Relaxed structures: P42/mnm RuO2(100) on R-3m Bi2Te3(0001)

5 cells of RuO2(100) on 4 of Bi2Te3(0001), with [010] along [1-210]; the film is strained by −1.7% and −2.1% in the plane and +2.4% along its normal. The learned potential PET-MAD placed the film on the substrate, for up to three pairs of terminations. DFT then relaxed up to 6 Å on each side of the interface, with the rest of the substrate held and the rest of the film rigid, and the same atoms of each slab alone.

The strained slab of P42/mnm RuO2(100) alone (60 O and 30 Ru atoms), relaxed in r2SCAN+rVV10:
90
Lattice="4.3932 0 0 0 15.2184 0 0 0 26.88" pbc="T T F"
O 3.392 2.586 6.735
O 3.392 5.63 6.735
O 3.392 8.673 6.735
O 3.392 11.717 6.735
O 3.392 14.761 6.735
Ru 3.941 1.064 7.708
Ru 3.941 4.108 7.708
Ru 3.941 7.151 7.708
Ru 3.941 10.195 7.708
Ru 3.941 13.239 7.708
O 0.537 2.586 8.549
O 0.537 5.629 8.549
O 0.537 8.673 8.549
O 0.537 11.717 8.549
O 0.537 14.761 8.549
O 2.71 1.064 9.127
O 2.71 4.108 9.127
O 2.71 7.151 9.127
O 2.71 10.195 9.127
O 2.71 13.239 9.127
Ru 1.821 2.586 10.002
Ru 1.821 5.63 10.002
Ru 1.821 8.673 10.002
Ru 1.821 11.717 10.002
Ru 1.821 14.761 10.002
O 0.925 1.064 10.878
O 0.925 4.108 10.878
O 0.925 7.152 10.878
O 0.925 10.195 10.878
O 0.925 13.239 10.878
O 3.121 2.586 11.418
O 3.121 5.63 11.418
O 3.121 8.673 11.418
O 3.121 11.717 11.418
O 3.121 14.761 11.418
Ru 3.992 1.065 12.302
Ru 3.992 4.108 12.302
Ru 3.992 7.152 12.302
Ru 3.992 10.195 12.302
Ru 3.992 13.239 12.302
O 0.464 2.586 13.204
O 0.464 5.629 13.204
O 0.464 8.673 13.204
O 0.464 11.717 13.204
O 0.464 14.76 13.204
O 2.658 1.068 13.672
O 2.658 4.111 13.672
O 2.658 7.155 13.672
O 2.658 10.199 13.672
O 2.658 13.242 13.672
Ru 1.815 2.579 14.584
Ru 1.815 5.623 14.584
Ru 1.815 8.667 14.584
Ru 1.815 11.71 14.584
Ru 1.815 14.754 14.584
O 0.949 1.057 15.466
O 0.949 4.101 15.466
O 0.949 7.145 15.466
O 0.949 10.188 15.466
O 0.949 13.232 15.466
O 3.146 2.582 15.993
O 3.146 5.626 15.993
O 3.146 8.67 15.993
O 3.146 11.713 15.993
O 3.146 14.757 15.993
Ru 4.025 1.061 16.882
Ru 4.025 4.104 16.882
Ru 4.025 7.148 16.882
Ru 4.025 10.192 16.882
Ru 4.025 13.235 16.882
O 0.516 2.582 17.76
O 0.516 5.626 17.76
O 0.516 8.67 17.76
O 0.516 11.713 17.76
O 0.516 14.757 17.76
O 2.734 1.059 18.326
O 2.734 4.102 18.326
O 2.734 7.146 18.326
O 2.734 10.19 18.326
O 2.734 13.233 18.326
Ru 1.752 2.578 19.177
Ru 1.752 5.622 19.177
Ru 1.752 8.665 19.177
Ru 1.752 11.709 19.177
Ru 1.752 14.753 19.177
O 1.167 1.056 20.123
O 1.167 4.099 20.123
O 1.167 7.143 20.123
O 1.167 10.187 20.123
O 1.167 13.23 20.123
